Relaxed structures: Pm-3m HfRu(110) on R-3m RbLuO2(0001)

4 cells of HfRu(110) on 6 of RbLuO2(0001), with [001] along [11-20]; the film is strained by +4.6% and −4.0% in the plane and +0.6% along its normal. The learned potential PET-MAD placed the film on the substrate, for up to three pairs of terminations. DFT then relaxed up to 6 Å on each side of the interface, with the rest of the substrate held and the rest of the film rigid, and the same atoms of each slab alone.

The interface (24 Hf, 18 Lu, 36 O, 18 Rb and 24 Ru atoms), relaxed in r2SCAN+rVV10:
120
Lattice="-1.6832 2.9154 0 -15.149 -8.7463 0 0 0 48" pbc="T T F"
Rb -13.558 -5.886 6.974
Rb -8.508 -2.971 6.974
Rb -3.459 -0.055 6.974
O -15.113 -6.78 8.934
O -11.836 -6.832 8.853
O -10.064 -3.865 8.934
O -6.786 -3.917 8.853
O -1.737 -1.001 8.853
O -5.014 -0.95 8.934
Lu -11.774 -4.853 9.933
Lu -6.725 -1.937 9.933
Lu -1.675 0.978 9.933
Lu -13.481 -7.782 10.038
Lu -8.432 -4.866 10.038
Lu -3.382 -1.951 10.038
O -10.126 -5.846 11.126
O -5.076 -2.93 11.126
O -0.026 -0.015 11.126
O -13.451 -5.821 11.162
O -8.401 -2.906 11.162
O -3.351 0.01 11.162
Rb -15.149 -6.803 13.211
Rb -11.783 -6.803 13.211
Rb -10.099 -3.887 13.211
Rb -6.733 -3.887 13.211
Rb -5.05 -0.972 13.211
Rb -1.683 -0.972 13.211
O -13.466 -7.774 15.322
O -11.783 -4.859 15.322
O -8.416 -4.859 15.322
O -6.733 -1.944 15.322
O -3.366 -1.944 15.322
O -1.683 0.972 15.322
Lu -13.466 -5.831 16.434
Lu -10.099 -5.831 16.434
Lu -8.416 -2.915 16.434
Lu -5.05 -2.915 16.434
Lu -3.366 0 16.434
Lu 0 0 16.434
O -15.149 -6.803 17.545
O -11.783 -6.803 17.545
O -10.099 -3.887 17.545
O -6.733 -3.887 17.545
O -5.05 -0.972 17.545
O -1.683 -0.972 17.545
Rb -13.466 -7.774 19.656
Rb -11.783 -4.859 19.656
Rb -8.416 -4.859 19.656
Rb -6.733 -1.944 19.656
Rb -3.366 -1.944 19.656
Rb -1.683 0.972 19.656
O -13.49 -5.843 21.716
O -8.441 -2.929 21.718
O -3.389 -0.012 21.72
O -15.128 -8.733 21.759
O -10.074 -5.815 21.769
O -5.026 -2.901 21.758
Lu -11.777 -6.798 22.814
Lu -6.728 -3.883 22.808
Lu -1.679 -0.968 22.817
Lu -15.167 -6.812 22.924
Lu -10.113 -3.894 22.942
Lu -5.063 -0.978 22.928
O -11.832 -4.886 23.883
O -6.775 -1.967 23.877
O -1.726 0.948 23.885
O -13.422 -7.748 23.96
O -8.36 -4.825 23.97
O -3.321 -1.916 23.964
Rb -13.411 -5.796 25.871
Rb -8.277 -2.829 25.875
Rb -3.278 0.052 25.887
Hf -5.207 -1.046 29.445
Hf -1.401 1.152 29.447
Hf -12.765 -5.409 29.502
Hf -8.993 -3.232 29.498
Ru -2.461 -1.404 29.65
Ru -13.811 -7.957 29.669
Ru -10.037 -5.779 29.685
Ru -6.262 -3.599 29.667
Hf -3.304 0.053 31.744
Ru -11.931 -6.872 31.843
Hf -14.673 -6.511 31.765
Ru -8.142 -4.684 31.842
Hf -10.878 -4.32 31.783
Ru -4.355 -2.498 31.82
Hf -7.084 -2.13 31.763
Ru -0.57 -0.312 31.821
Ru -13.828 -7.967 34.105
Ru -10.037 -5.778 34.111
Hf -12.776 -5.416 34.092
Ru -6.246 -3.589 34.105
Hf -8.98 -3.224 34.092
Ru -2.462 -1.405 34.1
Hf -5.193 -1.038 34.083
Hf -1.415 1.143 34.083
Ru -11.931 -6.872 36.375
Hf -14.666 -6.507 36.375
Ru -8.143 -4.685 36.375
Hf -10.879 -4.321 36.375
Ru -4.356 -2.498 36.375
Hf -7.091 -2.134 36.375
Ru -0.569 -0.312 36.375
Hf -3.304 0.053 36.375
Ru -13.823 -7.966 38.663
Ru -10.035 -5.779 38.663
Hf -12.77 -5.416 38.719
Ru -6.248 -3.593 38.663
Hf -8.983 -3.23 38.719
Ru -2.461 -1.406 38.663
Hf -5.196 -1.043 38.719
Hf -1.409 1.143 38.719
Ru -11.927 -6.873 40.816
Ru -8.14 -4.687 40.816
Ru -4.353 -2.5 40.816
Ru -0.566 -0.314 40.816
Hf -14.661 -6.511 41.04
Hf -10.874 -4.324 41.04
Hf -7.087 -2.138 41.04
Hf -3.299 0.049 41.04

The strained slab of Pm-3m HfRu(110) alone (24 Hf and 24 Ru atoms), relaxed in r2SCAN+rVV10:
48
Lattice="-1.6832 2.9154 0 -15.149 -8.7463 0 0 0 25.6" pbc="T T F"
Hf -12.774 -5.413 7.036
Hf -8.986 -3.227 7.036
Hf -5.199 -1.04 7.036
Hf -1.412 1.147 7.036
Ru -13.825 -7.963 7.261
Ru -10.038 -5.777 7.261
Ru -6.251 -3.59 7.261
Ru -2.463 -1.403 7.261
Hf -14.668 -6.506 9.339
Hf -10.88 -4.319 9.339
Hf -7.093 -2.132 9.339
Hf -3.306 0.054 9.339
Ru -11.933 -6.869 9.406
Ru -8.145 -4.683 9.406
Ru -4.358 -2.496 9.406
Ru -0.571 -0.309 9.406
Ru -13.827 -7.962 11.68
Ru -10.04 -5.775 11.68
Hf -12.775 -5.411 11.659
Ru -6.252 -3.588 11.68
Hf -8.988 -3.224 11.659
Ru -2.465 -1.402 11.68
Hf -5.2 -1.038 11.659
Hf -1.413 1.149 11.659
Ru -11.934 -6.867 13.949
Hf -14.67 -6.503 13.949
Ru -8.147 -4.681 13.949
Hf -10.882 -4.316 13.949
Ru -4.36 -2.494 13.949
Hf -7.095 -2.13 13.949
Ru -0.573 -0.307 13.949
Hf -3.308 0.057 13.949
Ru -13.826 -7.961 16.237
Ru -10.039 -5.775 16.237
Ru -6.252 -3.588 16.237
Ru -2.465 -1.402 16.237
Hf -12.774 -5.412 16.293
Hf -8.987 -3.225 16.293
Hf -5.199 -1.039 16.293
Hf -1.412 1.148 16.293
Ru -11.931 -6.869 18.39
Ru -8.144 -4.682 18.39
Ru -4.357 -2.496 18.39
Ru -0.569 -0.309 18.39
Hf -14.665 -6.506 18.614
Hf -10.878 -4.32 18.614
Hf -7.09 -2.133 18.614
Hf -3.303 0.053 18.614
